Relaxed structures from a DFT study of a free-standing (110) film of 8 cation layers cut from cubic (Fm-3m) HfO2; with 3 H2O taken up on each face per 36 Å² cell

They can include metastable forms, forms that only their symmetry keeps from distorting, and reference structures, such as a clean host or a free molecule. Many lattices were held, and may come from another functional. Learned potentials proposed many of the starting structures, and made any amorphous part.

A film (12 H, 16 Hf and 38 O atoms), relaxed in r2SCAN+rVV10:
66
Lattice="5.0398 0 0 0 7.1274 0 0 0 31.8" pbc="T T F"
H 0.869 0.425 6.991
H 3.459 0.807 7.088
O 2.773 1.496 7.059
H 3.328 2.312 7.103
H 4.652 4.284 7.135
O 0.263 7.022 7.524
O 4.469 3.509 7.676
H 2.052 1.776 8.588
H 2.115 4.944 8.571
O 1.485 4.976 9.3
O 1.503 1.881 9.417
Hf 0.075 6.996 9.493
Hf 4.986 3.428 9.621
O 4.041 1.54 9.669
O 4.012 5.358 9.757
O 1.323 6.929 11.072
O 3.665 3.397 11.22
Hf 2.609 1.645 11.291
Hf 2.633 5.247 11.341
O 1.181 3.601 11.427
O 3.754 7.096 11.622
O 1.381 1.518 12.992
O 3.887 5.081 13.051
Hf 0.112 3.482 13.169
O 1.4 5.474 13.244
Hf 0.068 7.06 13.156
O 3.89 1.881 13.289
O 1.384 3.381 14.751
O 3.876 6.946 14.789
Hf 2.613 5.303 14.931
Hf 2.652 1.748 14.96
O 1.371 0.112 15.158
O 3.876 3.666 15.166
O 3.872 1.591 16.631
O 1.409 5.117 16.62
Hf 0.133 0.032 16.785
Hf 0.041 3.562 16.827
O 3.92 5.532 16.933
O 1.353 1.995 16.964
O 3.778 3.438 18.4
O 1.357 6.996 18.398
Hf 2.617 5.39 18.493
Hf 2.494 1.791 18.683
O 3.806 0.181 18.832
O 1.252 3.856 18.856
O 1.144 1.666 20.246
O 3.55 5.145 20.336
Hf 5.035 3.673 20.458
Hf 4.797 0.172 20.622
O 3.659 2.115 20.589
O 0.937 5.697 20.86
O 1.32 3.544 21.994
O 3.279 7.119 22.008
Hf 2.416 5.28 22.182
Hf 2.445 1.894 22.282
O 0.617 0.884 22.544
O 3.811 3.738 22.579
H 0.436 0.383 23.347
H 4.399 3.662 23.389
O 1.774 5.699 24.039
O 2.567 1.831 24.282
H 2.089 6.435 24.577
H 0.934 2.83 24.705
H 3.249 2.261 24.809
O 0.221 3.494 24.79
H 0.715 4.34 24.755

A film (12 H, 16 Hf and 38 O atoms), relaxed in r2SCAN+rVV10:
66
Lattice="5.0398 0 0 0 7.1274 0 0 0 31.8" pbc="T T F"
H 0.182 7.003 7.012
H 4.137 2.85 7.128
H 1.013 1.907 7.654
O 0.521 0.333 7.783
O 1.203 2.885 7.77
H 2.226 2.97 7.831
O 3.699 2.969 7.975
H 2.078 5.24 8.562
H 3.207 1.372 8.684
O 1.404 5.162 9.249
O 3.195 0.685 9.377
Hf 0.009 3.486 9.535
O 3.969 5.26 9.627
Hf 0.075 6.927 9.714
O 0.72 1.699 10.219
O 3.283 3.12 10.633
Hf 2.632 5.067 11.191
Hf 2.55 1.397 11.324
O 1.325 6.698 11.442
O 0.793 4.026 11.484
O 3.845 6.895 11.569
O 1.328 1.725 12.98
O 3.316 4.537 13.005
O 3.841 1.865 13.095
Hf 0.063 0.052 13.219
Hf 0.098 3.5 13.33
O 0.797 5.407 13.859
O 3.305 6.871 14.31
Hf 2.609 1.657 14.83
Hf 2.601 5.098 14.955
O 1.341 3.307 15.081
O 0.766 0.626 15.162
O 3.874 3.429 15.198
O 1.35 5.44 16.611
O 3.282 1.116 16.657
O 3.863 5.562 16.736
Hf 0.085 3.769 16.857
Hf 0.085 0.092 16.989
O 0.788 1.996 17.503
O 3.339 3.456 17.964
Hf 2.618 5.377 18.463
Hf 2.568 1.702 18.611
O 1.312 6.994 18.714
O 3.839 0.045 18.846
O 0.841 4.297 18.815
O 1.316 1.926 20.271
O 3.388 4.9 20.28
O 3.826 2.172 20.409
Hf 0.013 0.341 20.51
Hf 0.105 3.775 20.623
O 0.79 5.75 21.178
O 3.338 0.047 21.737
O 1.463 3.61 22.124
Hf 2.613 1.951 22.187
Hf 2.525 5.361 22.186
O 0.701 1.033 22.484
O 3.946 3.755 22.572
H 0.587 0.437 23.235
H 4.532 3.695 23.386
O 2.055 5.874 24.058
O 2.739 1.734 24.184
H 2.337 6.677 24.517
H 1.082 2.9 24.644
H 3.418 2.135 24.736
O 0.384 3.566 24.786
H 0.878 4.407 24.788

A film (12 H, 16 Hf and 38 O atoms), relaxed in r2SCAN+rVV10:
66
Lattice="5.0398 0 0 0 7.1274 0 0 0 31.9" pbc="T T F"
H 3.29 0.188 7.015
O 2.561 0.821 7.123
H 4.304 3.274 7.107
H 1.734 0.304 7.205
H 4.942 5.701 7.561
O 4.436 3.885 7.836
O 0.078 6.635 7.789
H 3.091 1.471 8.533
H 2.235 4.539 8.595
O 3.637 1.607 9.365
O 1.8 4.346 9.433
O 1.076 1.747 9.713
Hf 4.946 3.397 9.722
Hf 5.035 7.114 9.746
O 4.255 5.302 10.238
O 1.758 6.749 10.712
Hf 2.408 1.593 11.265
Hf 2.505 5.014 11.395
O 3.732 3.185 11.504
O 4.191 0.485 11.628
O 1.2 3.416 11.632
O 1.695 1.056 13.084
O 3.714 5.325 13.06
O 1.204 5.493 13.179
Hf 4.989 3.664 13.293
Hf 4.946 7.116 13.445
O 4.235 1.907 13.951
O 1.738 3.368 14.391
Hf 2.436 5.273 14.909
Hf 2.437 1.595 15.041
O 4.283 4.253 15.244
O 3.698 6.93 15.172
O 1.171 7.048 15.288
O 3.686 1.938 16.704
O 1.76 4.735 16.738
O 1.179 2.057 16.816
Hf 4.959 0.268 16.946
Hf 4.953 3.708 17.071
O 4.26 5.621 17.593
O 1.727 7.085 18.039
Hf 2.423 1.865 18.568
Hf 2.459 5.313 18.681
O 3.72 3.5 18.807
O 4.246 0.829 18.895
O 1.193 3.64 18.919
O 3.717 5.599 20.331
O 1.729 1.34 20.415
O 1.197 5.795 20.457
Hf 5.012 3.969 20.576
Hf 4.931 0.299 20.709
O 4.28 2.246 21.269
O 1.803 3.667 21.68
Hf 2.447 5.567 22.185
O 3.594 0.106 22.272
Hf 2.514 1.881 22.364
O 4.368 4.682 22.525
O 1.119 0.204 22.65
H 4.355 3.993 23.217
H 0.449 0.125 23.34
O 3.863 2.398 23.925
H 0.296 2.397 24.068
O 1.319 2.483 24.128
O 2.001 5.035 24.117
H 1.51 3.461 24.244
H 3.425 2.512 24.772
H 2.371 5.473 24.885

A film (12 H, 16 Hf and 38 O atoms), relaxed in r2SCAN+rVV10:
66
Lattice="5.0398 0 0 0 7.1274 0 0 0 31.8" pbc="T T F"
H 1.581 0.893 7.015
O 2.072 1.736 7.022
H 4.077 3.163 7.071
H 1.371 2.4 7.165
H 0.123 5.741 7.292
O 4.759 3.56 7.623
O 0.406 6.543 7.751
H 2.962 1.602 8.421
H 1.865 4.86 8.575
O 3.548 1.54 9.235
O 1.755 4.261 9.323
Hf 4.882 3.343 9.621
Hf 4.969 7.06 9.62
O 0.991 1.684 9.684
O 4.156 5.247 10.07
O 1.663 6.671 10.63
Hf 2.349 1.519 11.184
Hf 2.442 4.954 11.298
O 3.669 3.122 11.397
O 4.104 0.392 11.527
O 1.139 3.368 11.537
O 1.611 0.997 12.991
O 3.654 5.248 12.962
O 1.142 5.427 13.096
Hf 4.926 3.592 13.196
Hf 4.874 7.043 13.345
O 4.152 1.837 13.839
O 1.663 3.298 14.307
Hf 2.367 5.201 14.822
Hf 2.368 1.524 14.945
O 3.628 6.858 15.07
O 4.211 4.177 15.15
O 1.101 6.984 15.198
O 3.62 1.864 16.604
O 1.108 1.989 16.73
O 1.691 4.67 16.651
Hf 4.888 0.195 16.855
Hf 4.888 3.646 16.978
O 4.182 5.55 17.493
O 1.633 7.01 17.96
Hf 2.354 1.804 18.456
Hf 2.405 5.254 18.604
O 3.662 3.42 18.704
O 4.131 0.723 18.81
O 1.135 3.599 18.84
O 1.585 1.326 20.274
O 3.656 5.479 20.265
O 1.147 5.725 20.402
Hf 4.96 3.894 20.502
Hf 4.868 0.202 20.617
O 4.181 2.177 21.17
O 1.634 3.6 21.73
O 3.509 0.036 22.117
Hf 2.448 1.787 22.181
Hf 2.36 5.504 22.179
O 4.273 4.587 22.477
O 1.028 0.181 22.567
H 4.385 3.989 23.226
H 0.441 0.12 23.381
O 2.923 2.304 24.05
O 2.238 5.285 24.178
H 2.641 3.108 24.508
H 3.892 6.452 24.636
H 1.558 5.684 24.73
H 4.099 0.831 24.785
O 4.592 7.116 24.779

A film (12 H, 16 Hf and 38 O atoms), relaxed in r2SCAN+rVV10:
66
Lattice="5.0398 0 0 0 7.1274 0 0 0 31.9" pbc="T T F"
H 1.592 0.904 7.016
O 2.086 1.746 7.021
H 4.093 3.176 7.066
H 1.387 2.411 7.162
H 0.135 5.761 7.287
O 4.773 3.576 7.618
O 0.418 6.564 7.745
H 2.977 1.616 8.416
H 1.883 4.875 8.57
O 3.563 1.556 9.231
O 1.769 4.278 9.319
Hf 4.897 3.359 9.616
Hf 4.984 7.077 9.616
O 1.006 1.7 9.681
O 4.171 5.263 10.064
O 1.678 6.687 10.626
Hf 2.365 1.535 11.18
Hf 2.457 4.97 11.294
O 3.685 3.138 11.393
O 4.119 0.408 11.524
O 1.155 3.385 11.533
O 1.626 1.014 12.987
O 3.671 5.264 12.958
O 1.159 5.444 13.091
Hf 4.942 3.608 13.193
Hf 4.89 7.059 13.342
O 4.168 1.853 13.837
O 1.682 3.314 14.3
Hf 2.384 5.217 14.817
Hf 2.383 1.539 14.94
O 4.23 4.195 15.146
O 3.643 6.875 15.068
O 1.115 6.997 15.193
O 3.636 1.882 16.6
O 1.709 4.681 16.645
O 1.123 2.004 16.72
Hf 4.904 0.21 16.853
Hf 4.903 3.66 16.975
O 4.202 5.564 17.493
O 1.66 7.025 17.942
Hf 2.373 1.817 18.444
Hf 2.417 5.267 18.597
O 3.674 3.439 18.708
O 4.161 0.747 18.807
O 1.145 3.608 18.831
O 1.618 1.32 20.262
O 3.669 5.514 20.258
O 1.162 5.745 20.386
Hf 4.974 3.915 20.494
Hf 4.878 0.21 20.625
O 4.225 2.182 21.176
O 1.682 3.627 21.653
Hf 2.464 1.815 22.145
O 3.544 0.055 22.175
Hf 2.375 5.532 22.169
O 1.066 0.196 22.527
O 4.27 4.585 22.455
H 4.694 4.378 23.295
H 0.52 0.33 23.359
O 2.554 2.294 24.102
O 1.876 5.047 24.058
H 2.378 3.228 24.332
H 4.204 1.495 24.688
O 5.031 0.978 24.772
H 1.736 5.658 24.785
H 0.72 1.61 24.884
